Relaxed structures from a DFT study of Ru substituting for Al at the coincidence interface of RuAl(110) with Si-terminated 3C-SiC(111)

They can include metastable forms and reference structures, such as a clean host or a free molecule. Learned potentials proposed many of the starting structures, and made any amorphous part.

A periodic cell (Al77C80Ru79Si80, net moment 1.6 μB), relaxed in r2SCAN with the first 66 atoms held:
316
Lattice="-8.9482 8.4365 0 -5.9655 -12.6547 0 -0.5415 -0.1772 22.9711" pbc="T T T"
Si -8.289 -10.577 20.204
Si -5.266 -9.76 20.234
Si -10.53 -8.459 20.198
Si -4.512 -6.818 20.2
Si -12.781 -6.377 20.186
Si -9.772 -5.571 20.23
Si -6.78 -4.674 20.187
Si -14.988 -4.277 20.176
Si -3.815 -3.89 20.176
Si -11.979 -3.455 20.225
Si -9.026 -2.583 20.207
Si -6.049 -1.75 20.206
Si -3.044 -0.958 20.249
Si -11.249 -0.465 20.199
Si -8.294 0.38 20.213
Si -5.274 1.254 20.211
Si -10.504 2.497 20.154
Si -7.533 3.328 20.23
Si -9.776 5.386 20.202
Si -7.515 -7.658 20.253
C -7.003 -9.369 20.807
C -9.242 -7.257 20.842
C -3.278 -5.556 20.793
C -11.516 -5.171 20.834
C -8.513 -4.281 20.769
C -5.529 -3.414 20.829
C -2.553 -2.675 20.818
C -10.742 -2.168 20.755
C -12.961 -0.067 20.777
C -10.011 0.809 20.804
C -7.011 1.589 20.839
C -9.258 3.713 20.79
C -6.299 4.602 20.774
C -8.579 6.693 20.828
C -6.235 -6.356 20.936
C -13.73 -3.068 20.883
C -7.768 -1.312 20.882
C -4.812 -0.457 20.858
C -1.851 0.372 20.894
C -4.04 2.533 20.858
Ru -6.372 -0.106 22.499
Ru -6.388 -4.475 22.636
Ru -15.377 -4.432 22.608
Ru -3.488 -0.151 22.619
Ru -9.481 -8.559 22.699
Ru -6.478 -8.618 22.744
Ru -3.326 -4.41 22.695
Ru -9.369 -4.341 22.678
Ru -9.439 -0.077 22.74
Al -11.008 1.851 22.734
Al -10.937 -6.439 22.801
Ru -12.351 -4.352 22.76
Al -4.968 -2.362 22.795
Al -2.024 -2.256 22.817
Al -10.909 -2.214 22.808
Al -7.884 -2.237 22.832
Al -7.847 1.945 22.787
Ru -6.439 4.141 22.818
Al -7.944 6.161 22.79
Al -7.885 -10.7 22.891
Al -7.975 -6.51 22.857
Al -4.991 -6.472 22.894
Al -13.923 -2.303 22.874
Ru -12.575 -0.149 22.872
Al -4.851 2.02 22.853
Ru -9.382 3.953 22.886
Al -7.361 -4.182 1.83
Al -4.38 -4.203 1.834
Ru -5.872 -2.083 1.833
Ru -8.892 2.181 1.823
Ru -8.877 6.32 1.837
Ru -5.898 -10.545 1.909
Al -10.312 -8.41 1.908
Al -7.408 -8.408 1.863
Ru -11.852 -6.306 1.899
Ru -8.89 -6.269 1.89
Ru -5.91 -6.302 1.931
Al -13.352 -4.202 1.897
Al -10.396 -4.169 1.908
Ru -11.866 -2.057 1.887
Ru -8.862 -2.084 1.856
Ru -2.925 -2.063 1.863
Al -10.321 0.021 1.908
Al -7.366 0.029 1.86
Al -4.413 0.021 1.852
Al -1.388 0.001 1.886
Ru -11.857 2.105 1.903
Ru -5.871 2.13 1.855
Ru -2.887 2.098 1.906
Al -4.468 -8.418 1.987
Al -7.343 4.248 1.99
Al -10.441 4.255 1.95
Al -7.356 -10.537 4.035
Ru -8.848 -8.418 3.993
Ru -5.91 -8.415 4.024
Al -10.358 -6.303 4.013
Al -7.385 -6.294 4.019
Al -4.385 -6.309 4.035
Ru -14.828 -4.211 3.993
Ru -11.867 -4.196 3.994
Ru -8.863 -4.184 3.962
Ru -5.869 -4.186 3.954
Ru -2.921 -4.195 3.998
Al -13.346 -2.081 4.028
Al -10.361 -2.076 3.991
Al -7.366 -2.077 3.979
Al -4.38 -2.078 4
Al -1.408 -2.092 3.999
Ru -11.845 0.032 4.019
Ru -8.858 0.037 3.979
Ru -5.881 0.024 3.961
Ru -2.89 0.015 3.985
Al -10.353 2.136 4.018
Al -7.397 2.137 3.98
Al -4.388 2.126 4.007
Ru -8.884 4.24 4.005
Ru -5.865 4.236 4
Al -7.387 6.337 4.002
Al -10.358 -4.192 6.042
Al -7.371 -4.185 6.028
Al -10.342 -8.417 6.084
Al -7.358 -8.428 6.114
Al -4.393 -8.407 6.111
Ru -11.858 -6.301 6.112
Ru -8.846 -6.295 6.117
Ru -5.87 -6.291 6.148
Al -13.345 -4.195 6.109
Al -4.36 -4.193 6.088
Ru -11.843 -2.07 6.133
Ru -8.872 -2.084 6.093
Ru -5.862 -2.097 6.098
Ru -2.87 -2.091 6.15
Al -10.341 0.036 6.104
Al -7.373 0.027 6.077
Al -4.377 0.015 6.066
Al -1.391 0.014 6.11
Ru -8.866 2.15 6.15
Ru -5.903 2.133 6.086
Ru -2.884 2.11 6.113
Al -10.363 4.238 6.121
Al -7.377 4.244 6.079
Ru -8.865 6.339 6.149
Ru -5.863 -10.534 6.16
Ru -11.838 2.144 6.16
Ru -8.842 -4.213 8.138
Al -7.371 -2.068 8.118
Al -4.417 2.129 8.11
Al -7.356 -10.555 8.234
Ru -8.848 -8.435 8.178
Ru -5.855 -8.418 8.237
Al -10.317 -6.324 8.18
Ru -14.817 -4.238 8.245
Ru -11.795 -4.205 8.171
Ru -5.933 -4.23 8.165
Al -10.361 -2.057 8.211
Al -4.36 -2.117 8.226
Ru -8.849 0.039 8.221
Ru -5.839 0.006 8.158
Ru -2.894 -0.026 8.23
Ru -11.835 0.077 8.231
Ru -8.84 4.271 8.243
Ru -5.895 4.266 8.171
Al -7.361 -6.355 8.256
Al -4.399 -6.312 8.302
Ru -2.893 -4.188 8.274
Al -13.28 -2.089 8.277
Al -1.394 -2.098 8.344
Al -7.345 2.137 8.251
Al -10.331 2.155 8.322
Al -7.356 6.373 8.297
Al -10.354 -8.409 10.134
Al -7.396 -8.546 10.205
Al -4.533 -4.232 10.158
Al -13.204 -4.129 10.182
Al -10.254 -4.14 10.186
Al -10.379 0.109 10.242
Al -7.253 0.051 10.197
Al -10.236 4.204 10.229
Al -7.321 4.266 10.217
Al -4.36 -8.478 10.277
Ru -7.362 -4.146 10.284
Ru -8.817 -2.081 10.284
Ru -5.932 -2.094 10.255
Al -4.394 -0.087 10.271
Al -1.455 0.038 10.253
Ru -5.704 2.108 10.338
Ru -2.956 2.089 10.312
Ru -5.837 -10.559 10.36
Ru -11.751 -6.304 10.387
Ru -8.886 -6.302 10.392
Ru -11.738 -2.075 10.457
Ru -8.732 2.082 10.532
Ru -5.933 -6.433 10.583
Ru -11.912 2.225 10.61
Ru -8.784 6.537 10.787
Ru -2.891 -2.308 10.853
Si -10.433 2.408 12.531
Si -8.325 -10.534 12.599
Si -5.387 -9.761 12.587
Si -7.617 -7.552 12.631
Si -4.586 -6.817 12.583
Si -12.761 -6.398 12.568
Si -9.768 -5.53 12.594
Si -6.859 -4.602 12.61
Si -15.023 -4.2 12.63
Si -12.019 -3.301 12.617
Si -9.072 -2.54 12.639
Si -6.072 -1.667 12.582
Si -11.341 -0.567 12.642
Si -8.349 0.487 12.65
Si -5.369 1.325 12.631
Si -7.635 3.241 12.62
Si -10.595 -8.499 12.689
Si -3.882 -3.785 12.66
Si -3.135 -0.779 12.702
Si -9.832 5.43 12.664
C -3.318 -5.52 13.121
C -6.334 -6.318 13.216
C -11.538 -5.071 13.187
C -2.609 -2.526 13.214
C -7.808 -1.255 13.246
C -8.548 6.714 13.177
C -7.097 -9.265 13.272
C -9.345 -7.219 13.31
C -8.579 -4.236 13.31
C -5.585 -3.378 13.293
C -13.771 -2.986 13.301
C -4.855 -0.389 13.291
C -13.069 -0.061 13.263
C -1.838 0.423 13.287
C -10.093 0.746 13.306
C -9.343 3.756 13.297
C -6.375 4.567 13.265
C -10.762 -2.162 13.402
C -7.076 1.647 13.391
C -4.083 2.508 13.354
Si -6.315 -6.357 15.146
Si -3.324 -5.543 15.1
Si -11.537 -5.095 15.126
Si -8.556 6.702 15.137
Si -7.077 -9.291 15.164
Si -9.31 -7.211 15.192
Si -8.562 -4.247 15.18
Si -5.578 -3.4 15.164
Si -13.778 -2.985 15.173
Si -2.614 -2.551 15.163
Si -10.782 -2.154 15.232
Si -7.809 -1.283 15.159
Si -4.839 -0.421 15.177
Si -13.044 -0.051 15.153
Si -1.843 0.408 15.177
Si -10.059 0.778 15.176
Si -7.066 1.655 15.223
Si -4.076 2.506 15.215
Si -9.32 3.75 15.167
Si -6.337 4.588 15.16
C -5.053 -5.107 15.744
C -11.061 4.181 15.746
C -6.563 -10.991 15.793
C -8.791 -8.888 15.835
C -5.817 -8.047 15.789
C -11.055 -6.787 15.776
C -8.047 -5.947 15.791
C -13.281 -4.694 15.759
C -10.294 -3.858 15.825
C -7.302 -2.984 15.793
C -4.329 -2.13 15.784
C -12.531 -1.733 15.81
C -1.344 -1.309 15.76
C -9.529 -0.89 15.823
C -6.56 -0.038 15.83
C -3.569 0.805 15.824
C -11.794 1.218 15.765
C -8.817 2.062 15.802
C -5.816 2.919 15.827
C -8.07 5.015 15.776
Si -6.554 -10.996 17.683
Si -8.784 -8.886 17.714
Si -5.801 -8.062 17.693
Si -11.04 -6.792 17.676
Si -8.036 -5.956 17.691
Si -5.051 -5.116 17.652
Si -13.269 -4.69 17.666
Si -10.283 -3.854 17.709
Si -7.295 -2.991 17.681
Si -4.319 -2.15 17.683
Si -12.515 -1.735 17.694
Si -1.338 -1.321 17.68
Si -9.527 -0.886 17.694
Si -6.552 -0.035 17.708
Si -3.566 0.804 17.707
Si -11.778 1.211 17.663
Si -8.793 2.057 17.683
Si -5.805 2.923 17.698
Si -11.044 4.169 17.657
Si -8.054 5.005 17.678
C -8.283 -10.593 18.325
C -5.294 -9.765 18.321
C -10.523 -8.471 18.305
C -7.518 -7.631 18.343
C -4.556 -6.797 18.302
C -12.784 -6.378 18.293
C -9.778 -5.549 18.324
C -6.777 -4.694 18.289
C -15.013 -4.264 18.289
C -3.821 -3.847 18.278
C -12.027 -3.44 18.315
C -9.016 -2.582 18.314
C -6.044 -1.731 18.321
C -3.07 -0.899 18.337
C -11.261 -0.471 18.29
C -8.283 0.37 18.323
C -5.292 1.231 18.327
C -10.532 2.475 18.271
C -7.541 3.311 18.314
C -9.788 5.422 18.289

A periodic cell (Al77C80Ru79Si80, net moment 1.3 μB), relaxed in r2SCAN with the first 66 atoms held:
316
Lattice="-8.9482 8.4365 0 -5.9655 -12.6547 0 -0.5415 -0.1772 22.9711" pbc="T T T"
Si -8.289 -10.577 20.204
Si -5.266 -9.76 20.234
Si -10.53 -8.459 20.198
Si -4.512 -6.818 20.2
Si -12.781 -6.377 20.186
Si -9.772 -5.571 20.23
Si -6.78 -4.674 20.187
Si -14.988 -4.277 20.176
Si -3.815 -3.89 20.176
Si -11.979 -3.455 20.225
Si -9.026 -2.583 20.207
Si -6.049 -1.75 20.206
Si -3.044 -0.958 20.249
Si -11.249 -0.465 20.199
Si -8.294 0.38 20.213
Si -5.274 1.254 20.211
Si -10.504 2.497 20.154
Si -7.533 3.328 20.23
Si -9.776 5.386 20.202
Si -7.515 -7.658 20.253
C -7.003 -9.369 20.807
C -9.242 -7.257 20.842
C -3.278 -5.556 20.793
C -11.516 -5.171 20.834
C -8.513 -4.281 20.769
C -5.529 -3.414 20.829
C -2.553 -2.675 20.818
C -10.742 -2.168 20.755
C -12.961 -0.067 20.777
C -10.011 0.809 20.804
C -7.011 1.589 20.839
C -9.258 3.713 20.79
C -6.299 4.602 20.774
C -8.579 6.693 20.828
C -6.235 -6.356 20.936
C -13.73 -3.068 20.883
C -7.768 -1.312 20.882
C -4.812 -0.457 20.858
C -1.851 0.372 20.894
C -4.04 2.533 20.858
Ru -6.372 -0.106 22.499
Ru -6.388 -4.475 22.636
Ru -15.377 -4.432 22.608
Ru -3.488 -0.151 22.619
Ru -9.481 -8.559 22.699
Ru -6.478 -8.618 22.744
Ru -3.326 -4.41 22.695
Ru -9.369 -4.341 22.678
Ru -9.439 -0.077 22.74
Al -11.008 1.851 22.734
Al -10.937 -6.439 22.801
Ru -12.351 -4.352 22.76
Al -4.968 -2.362 22.795
Al -2.024 -2.256 22.817
Al -10.909 -2.214 22.808
Al -7.884 -2.237 22.832
Al -7.847 1.945 22.787
Ru -6.439 4.141 22.818
Al -7.944 6.161 22.79
Al -7.885 -10.7 22.891
Al -7.975 -6.51 22.857
Al -4.991 -6.472 22.894
Al -13.923 -2.303 22.874
Ru -12.575 -0.149 22.872
Al -4.851 2.02 22.853
Ru -9.382 3.953 22.886
Al -7.369 -4.183 1.832
Al -4.389 -4.202 1.837
Ru -5.88 -2.084 1.837
Ru -8.9 2.181 1.823
Ru -8.887 6.323 1.839
Ru -5.905 -10.544 1.909
Al -10.321 -8.409 1.906
Al -7.414 -8.408 1.863
Ru -11.862 -6.3 1.898
Ru -8.898 -6.268 1.888
Ru -5.918 -6.301 1.93
Al -13.364 -4.2 1.902
Al -10.403 -4.169 1.909
Ru -11.872 -2.058 1.889
Ru -8.868 -2.085 1.86
Ru -2.932 -2.062 1.865
Al -10.33 0.021 1.904
Al -7.373 0.029 1.857
Al -4.419 0.021 1.854
Al -1.398 0.004 1.891
Ru -11.865 2.106 1.904
Ru -5.878 2.129 1.854
Ru -2.896 2.099 1.904
Al -4.479 -8.418 1.986
Al -10.454 4.257 1.954
Al -7.352 4.251 1.989
Al -7.373 -10.536 4.03
Ru -8.865 -8.419 3.988
Ru -5.926 -8.419 4.025
Al -10.374 -6.301 4.007
Al -7.401 -6.294 4.013
Al -4.406 -6.307 4.036
Ru -14.85 -4.205 4.001
Ru -11.879 -4.194 3.996
Ru -8.88 -4.18 3.969
Ru -5.888 -4.184 3.961
Ru -2.944 -4.187 4.008
Al -13.361 -2.08 4.032
Al -10.382 -2.074 3.996
Al -7.381 -2.077 3.987
Al -4.397 -2.075 4.01
Al -1.43 -2.087 4.01
Ru -11.861 0.035 4.014
Ru -8.874 0.038 3.973
Ru -5.898 0.024 3.962
Ru -2.91 0.017 3.992
Al -10.368 2.142 4.012
Al -7.412 2.141 3.977
Al -4.405 2.128 4.003
Ru -5.883 4.238 3.998
Ru -8.902 4.251 4.004
Al -7.411 6.345 4.001
Al -10.365 -8.415 6.073
Al -7.386 -8.417 6.112
Al -4.416 -8.402 6.114
Ru -11.887 -6.299 6.098
Ru -8.875 -6.298 6.103
Ru -5.907 -6.303 6.14
Al -13.368 -4.186 6.1
Al -10.385 -4.188 6.062
Al -7.394 -4.185 6.051
Al -4.404 -4.196 6.112
Ru -11.87 -2.065 6.143
Ru -8.901 -2.077 6.092
Ru -5.884 -2.096 6.105
Al -10.373 0.035 6.098
Al -7.386 0.019 6.079
Al -4.397 0.015 6.073
Al -1.427 0.02 6.126
Ru -11.859 2.147 6.149
Ru -8.888 2.14 6.139
Ru -5.921 2.13 6.084
Ru -2.907 2.111 6.111
Al -10.382 4.244 6.117
Al -7.413 4.246 6.065
Ru -5.894 -10.528 6.17
Ru -2.899 -2.084 6.174
Ru -8.899 6.365 6.166
Al -10.374 -6.3 8.148
Ru -8.907 -4.193 8.136
Al -7.41 -2.083 8.131
Al -4.438 2.131 8.108
Ru -5.926 4.253 8.144
Al -7.402 -10.513 8.22
Ru -8.888 -8.418 8.177
Ru -11.88 -4.189 8.179
Ru -5.94 -4.238 8.188
Al -10.401 -2.052 8.241
Ru -8.877 0.043 8.194
Ru -5.845 -0.007 8.157
Ru -11.875 0.091 8.239
Al -7.361 2.114 8.243
Ru -8.862 4.233 8.22
Ru -5.897 -8.371 8.261
Al -7.427 -6.315 8.268
Al -4.423 -6.292 8.282
Ru -14.907 -4.22 8.305
Ru -2.91 -4.213 8.267
Al -13.332 -2.06 8.272
Al -4.379 -2.131 8.252
Ru -2.898 -0.008 8.292
Al -10.353 2.138 8.314
Al -7.408 6.358 8.258
Al -1.432 -2.122 8.389
Al -10.432 -8.396 10.113
Al -7.447 -8.447 10.189
Al -13.305 -4.153 10.213
Al -7.53 -4.204 10.179
Al -4.526 -4.216 10.156
Al -10.332 -4.082 10.195
Al -7.274 0.031 10.184
Al -10.405 0.066 10.231
Al -10.247 4.166 10.222
Al -7.339 4.207 10.197
Al -4.402 -8.389 10.279
Ru -11.853 -6.285 10.346
Ru -5.992 -2.125 10.254
Ru -8.848 -2.049 10.293
Al -4.419 -0.161 10.296
Ru -5.703 2.073 10.333
Ru -2.962 2.127 10.306
Ru -5.899 -10.499 10.352
Ru -9.065 -6.288 10.366
Ru -11.854 -2.062 10.452
Ru -1.382 0.105 10.479
Ru -8.763 2.04 10.534
Ru -8.84 6.316 10.568
Ru -11.961 2.226 10.653
Ru -6.083 -6.28 10.826
Ru -2.913 -2.346 10.818
Si -10.396 2.404 12.54
Si -8.322 -10.521 12.606
Si -5.353 -9.761 12.582
Si -4.51 -6.825 12.613
Si -12.763 -6.385 12.562
Si -9.758 -5.512 12.578
Si -15.016 -4.225 12.63
Si -3.839 -3.781 12.64
Si -12.005 -3.304 12.618
Si -9.044 -2.542 12.623
Si -6.071 -1.662 12.572
Si -11.318 -0.587 12.638
Si -5.358 1.318 12.624
Si -7.609 3.239 12.618
Si -9.761 5.438 12.636
Si -10.578 -8.5 12.674
Si -7.595 -7.572 12.651
Si -6.785 -4.624 12.677
Si -3.11 -0.799 12.679
Si -8.335 0.476 12.653
C -3.277 -5.512 13.132
C -6.286 -6.35 13.203
C -11.517 -5.068 13.199
C -2.557 -2.531 13.201
C -8.525 6.724 13.232
C -7.07 -9.274 13.27
C -9.321 -7.212 13.288
C -8.525 -4.243 13.283
C -5.547 -3.373 13.286
C -13.766 -2.993 13.295
C -7.794 -1.254 13.267
C -4.834 -0.399 13.277
C -13.041 -0.074 13.276
C -1.838 0.434 13.267
C -10.078 0.737 13.31
C -4.073 2.509 13.348
C -9.311 3.756 13.298
C -6.353 4.574 13.253
C -10.736 -2.176 13.403
C -7.059 1.641 13.387
Si -3.296 -5.541 15.105
Si -11.52 -5.093 15.126
Si -2.586 -2.553 15.148
Si -7.06 -9.299 15.165
Si -9.296 -7.21 15.18
Si -6.288 -6.37 15.154
Si -8.534 -4.248 15.167
Si -5.556 -3.395 15.164
Si -13.762 -2.99 15.17
Si -10.761 -2.159 15.229
Si -7.795 -1.281 15.164
Si -4.823 -0.426 15.167
Si -13.023 -0.059 15.162
Si -1.831 0.407 15.174
Si -10.043 0.774 15.179
Si -7.051 1.652 15.22
Si -4.065 2.505 15.21
Si -9.297 3.751 15.166
Si -6.321 4.59 15.153
Si -8.534 6.706 15.153
C -5.035 -5.109 15.734
C -11.039 4.181 15.747
C -6.55 -10.996 15.79
C -8.778 -8.889 15.826
C -5.8 -8.055 15.79
C -11.036 -6.788 15.771
C -8.023 -5.952 15.776
C -13.259 -4.689 15.775
C -10.267 -3.862 15.819
C -7.282 -2.985 15.791
C -4.306 -2.131 15.776
C -12.513 -1.74 15.811
C -1.331 -1.304 15.763
C -9.516 -0.893 15.83
C -6.542 -0.04 15.829
C -3.558 0.804 15.818
C -11.779 1.217 15.769
C -8.802 2.06 15.803
C -5.802 2.919 15.823
C -8.05 5.013 15.784
Si -6.546 -10.999 17.683
Si -8.777 -8.887 17.71
Si -5.791 -8.065 17.697
Si -11.03 -6.793 17.673
Si -8.024 -5.958 17.686
Si -5.041 -5.117 17.651
Si -13.256 -4.688 17.67
Si -10.268 -3.855 17.705
Si -7.284 -2.992 17.68
Si -4.307 -2.15 17.68
Si -12.504 -1.738 17.695
Si -1.331 -1.319 17.68
Si -9.518 -0.887 17.696
Si -6.541 -0.036 17.707
Si -3.558 0.803 17.705
Si -11.767 1.21 17.665
Si -8.783 2.056 17.683
Si -5.796 2.923 17.696
Si -11.032 4.169 17.657
Si -8.043 5.003 17.68
C -8.276 -10.594 18.322
C -5.286 -9.768 18.319
C -10.514 -8.472 18.302
C -7.51 -7.633 18.34
C -4.548 -6.798 18.3
C -12.774 -6.378 18.294
C -9.767 -5.552 18.32
C -6.769 -4.696 18.286
C -15.004 -4.264 18.291
C -3.813 -3.848 18.275
C -12.013 -3.441 18.316
C -9.005 -2.583 18.315
C -6.034 -1.732 18.319
C -3.063 -0.899 18.337
C -11.253 -0.472 18.291
C -8.274 0.369 18.323
C -5.284 1.231 18.326
C -10.523 2.475 18.271
C -7.532 3.309 18.316
C -9.779 5.423 18.289
